Relaxed structures: Im-3m Fe(111) on Fm-3m Cs2TeCl6(111)

3 cells of Fe(111) on 1 of Cs2TeCl6(111), with [11-2] along [10-1]; the film is strained by +5.0% and +5.0% in the plane and −5.5% along its normal. The learned potential PET-MAD placed the film on the substrate, for up to three pairs of terminations. DFT then relaxed up to 6 Å on each side of the interface, with the rest of the substrate held and the rest of the film rigid, and the same atoms of each slab alone.

The interface (Cl24Cs8Fe42Te4), relaxed in r2SCAN+rVV10:
78
Lattice="7.3418 0 0 -3.6709 6.3582 0 0 0 48" pbc="T T F"
Cl 3.67 4.254 6.747
Cl 1.823 1.06 6.753
Cl 5.518 1.053 6.757
Cs 0.005 4.24 6.826
Te 0.003 0.001 8.189
Cl 0.001 2.074 9.698
Cl -1.871 5.323 9.698
Cl 1.874 5.322 9.697
Cs 3.676 2.125 9.767
Cs 0 0 12.752
Cl 3.671 0.037 12.778
Cl 1.868 3.161 12.778
Cl 5.474 3.161 12.778
Te 3.671 2.119 14.25
Cl 1.868 1.078 15.722
Cl 5.474 1.078 15.722
Cs 0 4.239 15.749
Cl 3.671 4.202 15.722
Cs 3.671 2.119 18.746
Cl 0 2.157 18.772
Cl -1.803 5.28 18.772
Cl 1.803 5.28 18.772
Te 0 4.239 20.245
Cs 0 0 21.743
Cl -1.803 3.198 21.717
Cl 1.803 3.198 21.717
Cl 0 6.321 21.717
Cs -0.23 4.128 24.648
Cl 1.58 0.847 24.671
Cl 5.356 0.868 25.409
Cl 3.335 4.097 25.447
Te 2.786 5.856 27.05
Cs 2.577 1.493 27.678
Cl 6.025 1.662 28.858
Cl 3.661 4.343 29.571
Cl -0.04 5.05 29.637
Fe 5.525 1.501 31.075
Fe 1.635 3.695 31.066
Fe -2.045 5.667 31.065
Fe 4.051 3.589 31.839
Fe 0.386 5.781 31.842
Fe 0.499 1.502 31.863
Fe 2.868 1.51 32.528
Fe -0.825 3.566 32.525
Fe 2.851 5.796 32.527
Fe 5.314 1.504 33.396
Fe 1.649 3.627 33.37
Fe -2.019 5.737 33.369
Fe 0.426 1.501 34.228
Fe 4.096 3.619 34.216
Fe 0.429 5.741 34.219
Fe 2.882 1.497 34.992
Fe -0.787 3.627 34.99
Fe 2.884 5.729 34.991
Fe 5.336 1.494 35.793
Fe 1.666 3.609 35.786
Fe -2.008 5.733 35.786
Fe 0.44 1.492 36.632
Fe 4.111 3.612 36.632
Fe 0.44 5.731 36.632
Fe 2.888 1.492 37.411
Fe -0.783 3.612 37.411
Fe 2.888 5.731 37.411
Fe 5.335 1.492 38.19
Fe 1.664 3.612 38.19
Fe -2.007 5.731 38.19
Fe 0.44 1.492 38.969
Fe 4.111 3.612 38.969
Fe 0.44 5.731 38.969
Fe 2.888 1.492 39.748
Fe -0.783 3.612 39.748
Fe 2.888 5.731 39.748
Fe 5.335 1.492 40.527
Fe 1.664 3.612 40.527
Fe -2.007 5.731 40.527
Fe 0.44 1.492 41.306
Fe 4.111 3.612 41.306
Fe 0.44 5.731 41.306

The strained slab of Im-3m Fe(111) alone (Fe42), relaxed in r2SCAN+rVV10:
42
Lattice="7.3418 0 0 -3.6709 6.3582 0 0 0 24" pbc="T T F"
Fe 5.357 1.468 6.881
Fe 1.686 3.588 6.881
Fe -1.985 5.707 6.881
Fe 0.452 1.49 7.629
Fe 4.123 3.609 7.629
Fe 0.452 5.729 7.629
Fe 2.897 1.499 8.218
Fe -0.774 3.618 8.218
Fe 2.897 5.738 8.218
Fe 5.346 1.496 9.15
Fe 1.675 3.616 9.15
Fe -1.996 5.735 9.15
Fe 0.451 1.498 9.982
Fe 4.122 3.617 9.982
Fe 0.451 5.736 9.982
Fe 2.901 1.493 10.734
Fe -0.77 3.613 10.734
Fe 2.901 5.732 10.734
Fe 5.351 1.49 11.552
Fe 1.68 3.609 11.552
Fe -1.991 5.729 11.552
Fe 0.457 1.492 12.389
Fe 4.128 3.612 12.389
Fe 0.457 5.731 12.389
Fe 2.904 1.492 13.168
Fe -0.767 3.612 13.168
Fe 2.904 5.731 13.168
Fe 5.352 1.492 13.947
Fe 1.681 3.612 13.947
Fe -1.99 5.731 13.947
Fe 0.457 1.492 14.726
Fe 4.128 3.612 14.726
Fe 0.457 5.731 14.726
Fe 2.904 1.492 15.505
Fe -0.767 3.612 15.505
Fe 2.904 5.731 15.505
Fe 5.352 1.492 16.284
Fe 1.681 3.612 16.284
Fe -1.99 5.731 16.284
Fe 0.457 1.492 17.063
Fe 4.128 3.612 17.063
Fe 0.457 5.731 17.063
